Relaxed structures from a DFT study of an O vacancy near the interface of Hf0.5Zr0.5O2/SiO2 on Si(001)

They can include metastable forms and reference structures, such as a clean host or a free molecule. Learned potentials proposed many of the starting structures, and made any amorphous part.

A periodic cell (H8Hf34O259Si244Zr32, charge +1, net moment 1 μB), relaxed in HSE06:
577
Lattice="10.8885 10.8885 0 -10.8885 10.8885 0 1.0861 -0.355 38.0228" pbc="T T T"
O 2.88 13.603 0.141
O -2.535 8.109 0.18
O -8.021 13.594 0.171
O -2.563 18.966 0.208
Si -1.393 9.264 0.288
Si -6.842 14.715 0.308
Si 4.049 14.73 0.307
Si -1.429 20.127 0.273
Si -3.654 6.963 0.448
Si 2.039 7.029 0.388
Si -6.767 9.375 0.433
Si 4.124 9.378 0.444
Si 1.615 12.611 0.414
Si 2.01 17.94 0.375
Si 1.635 1.681 0.462
Si -3.686 17.835 0.514
Si -1.696 3.53 0.65
Si -3.371 12.652 0.573
Si 7.505 12.657 0.624
Si -1.705 14.439 0.616
Si 0.266 8.123 1.554
Si 2.841 10.934 1.626
Si 0.25 19.024 1.557
Si 3.045 5.437 1.738
Si -5.229 8.165 1.724
Si -8.029 10.912 1.66
Si -2.393 10.887 1.73
Si 8.49 10.874 1.738
Si -5.199 13.641 1.668
Si 5.677 13.66 1.69
Si 3.028 16.34 1.718
Si -2.567 5.373 1.782
Si 5.645 8.175 1.766
Si -2.569 16.249 1.808
Si 0.125 2.726 1.875
Si 0.114 13.635 1.851
Si -1.092 6.775 2.994
Si -9.352 9.513 3.016
Si -3.843 9.545 3.046
Si 1.544 9.519 3.003
Si -6.595 12.249 3.001
Si 4.275 12.254 2.995
Si -1.094 17.663 3.002
Si 1.573 4.136 3.082
Si -6.531 6.787 3.117
Si 4.354 6.782 3.144
Si 7.041 9.548 3.068
Si 1.566 15.033 3.07
Si -1.093 1.266 3.208
Si -3.949 4.108 3.163
Si -1.089 12.169 3.197
Si -3.952 14.973 3.167
Si -2.529 2.697 4.438
Si 0.22 5.471 4.444
Si -2.471 8.146 4.372
Si -7.961 8.171 4.389
Si 2.923 8.177 4.394
Si -5.24 10.891 4.393
Si 5.637 10.902 4.395
Si -7.946 13.611 4.392
Si -2.525 13.58 4.444
Si 2.933 13.618 4.386
Si 0.222 16.362 4.446
Si -2.473 19.032 4.383
Si -5.237 5.459 4.539
Si -10.621 10.816 4.513
Si 0.269 10.82 4.498
Si -5.232 16.335 4.546
Si -1.147 4.077 5.778
Si 4.263 4.066 5.813
Si -3.823 6.824 5.808
Si 1.574 6.831 5.782
Si -6.593 9.528 5.767
Si -1.143 9.483 5.796
Si 4.294 9.53 5.77
Si -9.272 12.245 5.798
Si -3.892 12.233 5.785
Si 1.613 12.247 5.793
Si 6.99 12.243 5.783
Si -1.146 14.966 5.78
Si 4.26 14.96 5.806
Si -3.821 17.705 5.814
Si 1.58 17.717 5.783
Si -1.143 20.367 5.806
Si 0.223 2.715 7.138
Si 2.918 5.46 7.139
Si -5.217 8.179 7.144
Si 5.67 8.178 7.143
Si -2.513 10.871 7.119
Si 8.371 10.874 7.117
Si -5.24 13.601 7.144
Si 0.222 13.604 7.138
Si 5.645 13.607 7.143
Si 2.919 16.347 7.141
Si -2.489 5.436 7.167
Si 0.214 8.146 7.168
Si -7.926 10.891 7.167
Si 2.96 10.895 7.166
Si -2.486 16.322 7.173
Si 0.219 19.03 7.171
Si -1.165 1.35 8.478
Si -3.883 4.072 8.501
Si 1.568 4.104 8.494
Si -6.586 6.799 8.495
Si -1.138 6.796 8.539
Si 4.301 6.799 8.494
Si -9.309 9.517 8.503
Si -3.853 9.536 8.507
Si 1.577 9.519 8.501
Si 7.035 9.537 8.505
Si -1.164 12.239 8.48
Si -6.565 12.255 8.53
Si 4.321 12.258 8.528
Si -3.881 14.957 8.502
Si 1.568 14.992 8.495
Si -1.135 17.683 8.543
Si 2.961 2.774 9.841
Si 0.176 10.858 9.833
Si 11.065 10.858 9.831
Si 2.96 13.663 9.843
Si -5.234 5.436 9.865
Si 0.217 5.433 9.889
Si 5.655 5.435 9.863
Si -7.928 8.17 9.863
Si -2.515 8.167 9.883
Si 2.959 8.172 9.861
Si 8.375 8.168 9.882
Si -5.186 10.902 9.876
Si 5.701 10.904 9.873
Si -2.533 13.585 9.86
Si 8.355 13.586 9.857
Si 0.218 16.319 9.892
Si 1.567 1.37 11.075
Si 1.567 12.259 11.078
Si -1.197 4.077 11.198
Si -3.896 6.808 11.222
Si 1.591 6.814 11.22
Si 6.993 6.807 11.221
Si -6.527 9.525 11.202
Si 4.361 9.527 11.2
Si -1.198 14.964 11.201
Si 1.592 17.701 11.222
Si 4.322 4.097 11.275
Si -1.176 9.531 11.268
Si 9.713 9.53 11.268
Si -3.855 12.239 11.293
Si 7.033 12.239 11.29
Si 4.322 14.986 11.275
Si 0.179 2.646 12.434
Si -7.916 10.965 12.405
Si 2.974 10.967 12.405
Si 0.177 13.534 12.437
Si -2.545 5.457 12.574
Si 2.972 5.511 12.608
Si -5.202 8.173 12.636
Si 0.226 8.166 12.581
Si 5.687 8.174 12.633
Si -2.547 16.344 12.578
Si 2.971 16.398 12.611
Si 0.226 19.054 12.582
Si -2.551 10.842 12.702
Si 8.338 10.844 12.7
Si -5.205 13.613 12.663
Si 5.683 13.612 12.661
Si 1.535 4.038 13.706
Si -9.217 9.599 13.748
Si 1.672 9.6 13.747
Si 1.533 14.926 13.708
Si -1.155 6.812 13.931
Si -6.605 12.197 13.929
Si -1.101 12.207 13.934
Si 4.283 12.199 13.931
Si 9.79 12.207 13.93
Si -1.156 17.7 13.932
Si -3.873 15.008 14.032
Si 7.017 15.009 14.025
Si -6.632 6.919 14.054
Si 4.257 6.921 14.051
Si -3.88 9.473 14.152
Si 7.009 9.474 14.15
Si 2.626 2.516 15.066
Si 0.049 5.175 15.063
Si 2.624 13.405 15.068
Si 0.046 16.063 15.066
Si 0.568 0.184 15.164
Si -2.159 2.967 15.188
Si -7.604 8.776 15.223
Si 3.285 8.778 15.221
Si -5.785 10.399 15.232
Si 5.104 10.4 15.23
Si 0.567 11.072 15.163
Si -2.161 13.853 15.197
Si -5.028 5.766 15.316
Si 5.858 5.77 15.319
Si -2.644 7.843 15.467
Si 8.245 7.845 15.468
O 1.569 1.395 15.604
O 1.569 12.28 15.605
O -1.042 4.08 15.672
O -1.045 14.968 15.675
O -3.819 6.76 15.776
O 7.069 6.763 15.776
H 0.834 5.8 16.15
H 0.831 16.688 16.153
O 3.049 3.327 16.41
O 3.043 14.219 16.411
O -2.714 13.093 16.537
O 8.171 13.096 16.525
O 0.325 10.253 16.567
H -5.504 10.826 16.632
H 5.386 10.825 16.632
O 0.329 21.147 16.571
O 5.12 5.417 16.73
O 2.509 8.668 16.696
O 5.126 16.29 16.726
O 2.506 19.553 16.697
O -1.975 8.108 16.956
O -1.975 19 16.957
Si 1.298 9.373 17.537
Si 1.3 20.263 17.54
O 6.473 14.444 17.93
O -4.413 14.461 17.916
Si 2.583 3.396 17.953
O -0.851 5.938 17.997
Si -3.029 13.632 18.026
Si 7.862 13.623 18.018
Si 2.579 14.287 17.955
O -0.851 16.834 18.005
O 1.066 4.003 18.083
Si 5.307 4.663 18.133
O 1.065 14.899 18.09
Si 5.309 15.542 18.133
Si -1.091 7.528 18.195
O 0.348 8.259 18.224
Si -1.094 18.423 18.2
O 0.345 19.156 18.231
O -1.669 3.502 18.506
O -1.669 14.398 18.511
O 3.821 4.218 18.634
Si -0.389 4.518 18.637
O -8.239 12.808 18.582
O 2.64 12.809 18.579
O 3.821 15.104 18.636
Si -0.39 15.414 18.646
O -8.913 10.273 18.708
O 1.963 10.274 18.706
O -3.428 12.438 19.014
O 7.476 12.413 18.992
O -4.965 5.583 19.312
O 5.919 5.587 19.318
Si -8.834 11.664 19.531
Si 2.044 11.666 19.528
O -1.853 7.77 19.639
O -1.861 18.667 19.641
O 0.546 1.264 19.909
O 0.54 12.158 19.915
O -4.254 10.131 20.012
O 6.638 10.117 20.006
O -0.175 4.761 20.216
O -0.177 15.654 20.225
Si -3.379 11.482 20.298
Si 7.517 11.467 20.283
O -1.791 11.169 20.503
O 9.105 11.158 20.5
Si -4.535 5.228 20.829
Si -4.536 16.118 20.834
O -7.971 11.516 20.886
O 2.913 11.514 20.879
Si -0.511 1.046 21.082
O -3.082 4.603 21.131
Si -0.517 11.942 21.088
O -3.086 15.487 21.13
Si -1.68 8.023 21.233
Si -1.694 18.913 21.236
Hf -4.901 8.831 21.32
Hf 5.98 8.83 21.323
O -4.557 6.701 21.526
O 6.331 6.703 21.531
O -5.625 15.085 21.483
O 5.266 15.082 21.478
O -0.52 8.99 21.622
O -0.53 19.874 21.629
O 3.243 5.801 21.728
O -3.841 12.142 21.691
O 7.05 12.14 21.668
O 3.249 16.69 21.72
Zr -1.172 4.499 21.823
Zr -1.178 15.391 21.832
O -0.863 2.436 21.914
O -6.749 8.28 21.948
O -0.868 13.329 21.925
O 4.133 8.278 21.956
O -3.037 8.585 22.033
O 7.842 8.595 22.041
O -1.546 6.625 22.104
O -1.565 17.514 22.102
O 2.835 3.191 22.213
Si 3.876 4.407 22.244
O 1.54 7.726 22.218
O 2.833 14.08 22.203
Si 3.876 15.293 22.237
O 1.548 18.619 22.198
O 0.152 0.318 22.374
Si 3.007 7.225 22.436
O 0.143 11.208 22.379
Si 3.013 18.115 22.423
O -5.434 10.264 22.64
O 5.424 10.283 22.623
Hf -7.781 11.977 22.791
Hf 3.113 11.975 22.78
O 0.38 4.821 23.186
Zr 0.685 9.276 23.164
O 0.379 15.713 23.191
Zr 0.688 20.153 23.158
Zr -3.317 6.666 23.344
O -8.301 10.011 23.316
O 2.583 10.017 23.32
Zr -3.322 17.554 23.357
Hf -4.316 11.769 23.583
Hf 6.566 11.776 23.557
O -6.025 12.825 23.611
O 4.863 12.838 23.599
O 1.574 1.867 23.774
O 1.579 12.75 23.768
O 3.828 4.625 23.904
O -4.439 5.049 23.864
O 3.831 15.512 23.896
O -4.442 15.942 23.876
Hf -0.463 1.592 23.973
O -2.049 4.917 23.973
Hf -0.465 12.475 23.985
O 8.397 12.911 24.031
O -2.051 15.797 23.977
O 3.33 7.238 24.107
O -5.022 7.637 24.099
O 5.863 7.642 24.105
O -2.492 12.897 24.053
O 3.331 18.124 24.098
Hf 1.832 3.871 24.228
Zr -6.457 9.23 24.171
Zr 4.429 9.233 24.172
Hf 1.83 14.753 24.222
Zr -0.469 6.082 24.745
O 0.569 7.885 24.732
O 0.57 18.757 24.719
O -2.186 7.492 24.812
O -0.263 10.673 24.8
O 10.619 10.679 24.792
Zr -0.479 16.949 24.774
O -2.182 18.368 24.827
O 6.228 10.196 24.944
Hf 5.018 5.961 25.044
O -4.696 10.194 24.988
Zr 7.494 14.545 25.042
Hf 5.022 16.846 25.031
O 3.705 11.245 25.15
O -7.217 11.255 25.148
Zr -3.398 14.541 25.068
O 0.097 3.102 25.317
O 0.101 13.987 25.314
O 1.362 5.524 25.493
O 1.369 16.405 25.502
O -4.34 12.615 25.573
O 6.557 12.617 25.555
Zr -6.369 13.11 25.767
Zr 4.519 13.12 25.755
O 2.685 3.051 25.963
O 2.692 13.938 25.953
O -5.321 14.948 25.987
O 5.583 14.952 25.985
Hf 2.13 7.354 26.082
O -7.193 8.798 26.089
O 3.687 8.802 26.09
Hf 2.138 18.237 26.061
O -4.202 6.321 26.374
O 6.682 6.31 26.376
O -1.107 6.05 26.635
O 3.735 6.076 26.581
O -2.294 9.808 26.561
O 8.611 9.789 26.583
O 3.75 16.959 26.571
O -1.122 16.915 26.654
Hf -2.608 7.646 26.811
Hf 8.286 7.61 26.827
Hf -0.371 10.463 26.847
Hf 10.524 10.465 26.83
Zr 6.813 10.666 26.807
O 1.446 0.811 26.945
Zr -4.1 10.654 26.857
O 1.448 11.696 26.924
O 1.258 20.038 26.93
O -2.902 3.793 26.953
O 1.27 9.157 26.957
Zr -7.879 10.497 26.973
Zr 3.011 10.505 26.978
O -2.916 14.675 26.967
O -0.96 1.501 27.108
O -0.957 12.382 27.133
Hf 0.921 2.742 27.207
Hf 0.918 13.633 27.213
O -6.192 11.806 27.41
O 4.697 11.844 27.412
O 6.516 8.832 27.619
O -4.302 8.812 27.715
Zr -4.398 4.981 27.928
Zr -4.413 15.847 27.936
O 1.841 6.881 28.124
O -0.93 7.993 28.057
O 1.888 17.795 28.11
O -0.936 18.834 28.092
O -3.641 12.069 28.24
O 7.263 12.081 28.214
O -0.527 3.973 28.315
O -0.51 14.836 28.266
O 2.213 3.772 28.413
Hf -2.033 13.424 28.45
Hf 8.852 13.453 28.384
O 2.246 14.677 28.397
O -6.006 14.587 28.499
O 4.915 14.6 28.507
Zr 3.329 5.484 28.567
O -2.864 6.227 28.598
Zr 3.338 16.391 28.556
O -2.889 17.099 28.599
Hf -0.923 5.954 28.735
Hf -0.959 16.775 28.805
O -5.691 6.421 28.917
O 5.181 6.425 28.912
O 10.601 10.349 28.924
O -0.285 10.366 28.942
O -8.164 9.755 28.967
O 2.75 9.754 28.977
Zr 0.8 19.416 29.045
Zr 0.807 8.564 29.077
Zr 5.602 12.84 29.236
Zr -5.309 12.834 29.258
Hf 5.77 8.346 29.45
O 0.927 12.779 29.44
O 0.84 1.89 29.468
Hf -5.092 8.3 29.545
O -3.627 14.382 29.465
O 7.304 14.387 29.479
O -5.472 10.449 29.706
O 5.42 10.492 29.688
O -7.175 12.423 29.958
O 3.781 12.447 29.995
O 0.101 6.977 30.198
O 0.149 17.836 30.187
Hf 2.3 2.976 30.308
O 9.175 12.746 30.334
O -1.651 12.786 30.329
Hf 2.361 13.869 30.284
O 2.895 5.098 30.454
O 7.356 8.237 30.479
O 2.897 16.001 30.453
Hf -7.256 10.394 30.571
Hf 3.644 10.398 30.593
Zr 10.899 11.335 30.667
Zr -0.003 11.42 30.669
O -3.678 7.975 30.762
O -1.378 15.563 30.819
O -6.518 8.483 30.97
O 4.415 8.499 30.952
O 0.85 9.395 30.991
O 0.841 20.258 30.974
O -1.539 4.663 31.082
O -5.085 13.444 31.323
O 5.888 13.576 31.365
Zr 8.029 13.941 31.418
Zr -3.008 14.178 31.471
O 1.917 0.919 31.684
O 0.989 3.773 31.708
O 2.007 11.772 31.667
O 1.022 14.589 31.707
Si 7.675 8.396 32.048
Si -0.352 15.384 32.036
O 3.442 3.381 32.175
Si -0.363 4.528 32.176
Si -3.197 8.511 32.207
O -3.319 10.116 32.204
O 3.493 14.324 32.179
O -3.83 15.862 32.168
Hf 0.214 18.751 32.223
O 2.388 7.245 32.338
Hf 0.255 7.909 32.268
O 2.334 18.101 32.309
O -1.764 18.702 32.296
O -1.714 7.983 32.413
O 9.859 10.988 32.36
O -0.936 11.168 32.429
O 7.455 9.931 32.476
Zr 2.412 16.077 32.529
Zr 2.491 5.22 32.557
Si -6.093 13.517 32.604
Si 4.843 13.577 32.624
O -7.726 9.889 32.71
O 7.799 12.547 32.748
O -3.096 12.687 32.732
O 0.3 16.699 32.699
O 0.297 5.863 32.772
O 3.28 9.89 32.767
O 6.461 7.601 32.865
O -6.639 12.02 32.947
O 4.705 5.954 33.013
Hf -6.946 8.023 33.029
Hf 4.073 7.977 33.022
Si -2.446 11.242 32.988
O 4.307 12.073 32.953
Si 8.416 11.096 33.072
Si -8.158 11.409 33.054
Si 2.802 11.413 33.062
O 4.95 17.068 33.098
Si 6.344 5.948 33.203
O -1.115 14.487 33.169
O -1.045 3.533 33.289
O -4.326 8.035 33.336
O -5.482 14.216 33.942
O 0.416 8.78 34.04
O 5.466 14.272 33.955
O 0.248 19.587 34.016
Si -4.698 6.591 34.105
O -3.291 5.784 34.348
O 1.947 0.749 34.407
O 1.973 11.716 34.376
O 2.451 5.252 34.509
O 2.488 16.165 34.471
O 7.147 5.838 34.613
O -2.653 10.959 34.587
O 8.305 10.969 34.691
Si -0.886 14.328 34.826
Si -0.811 3.388 34.934
O 3.513 7.634 34.893
O 3.295 18.615 34.885
O 0.658 13.81 35.156
O 0.692 2.813 35.259
O -1.455 7.471 35.341
O -2.037 13.352 35.348
O -1.676 18.343 35.335
O 3.521 2.483 35.445
O 8.835 13.401 35.439
O 3.518 13.464 35.413
O -1.293 15.787 35.377
O -1.05 4.885 35.48
Si 2.54 6.491 35.546
Si -0.001 8.213 35.482
Si 1.99 12.871 35.526
Si -5.755 13.676 35.477
Si 5.142 13.718 35.474
Si 2.408 17.399 35.523
Si -0.181 19.009 35.455
Si 2.014 1.873 35.586
Si -2.175 6.052 35.552
Si -3.053 12.117 35.645
O -4.654 12.471 35.592
O 6.232 12.494 35.596
Si -2.439 16.936 35.58
Si 7.834 12.144 35.703
O 0.874 17.832 35.792
O 1.074 7.082 35.876
O -0.018 9.279 36.727
O -5.437 14.671 36.724
O 5.47 14.706 36.727
O -0.096 20.085 36.693
O 1.942 1.151 37.026
O 2.965 5.888 36.99
O -2.956 6.028 36.973
O 1.904 12.165 36.977
O 2.863 16.833 36.97
O -2.722 11.652 37.143
O -3.043 16.874 37.08
H -5.05 9.608 37.244
O 8.126 11.666 37.2
H -0.123 3.57 37.339
H 5.86 9.588 37.254
H -0.147 14.51 37.306
O -6.772 7.897 37.977
O 4.122 7.896 37.995
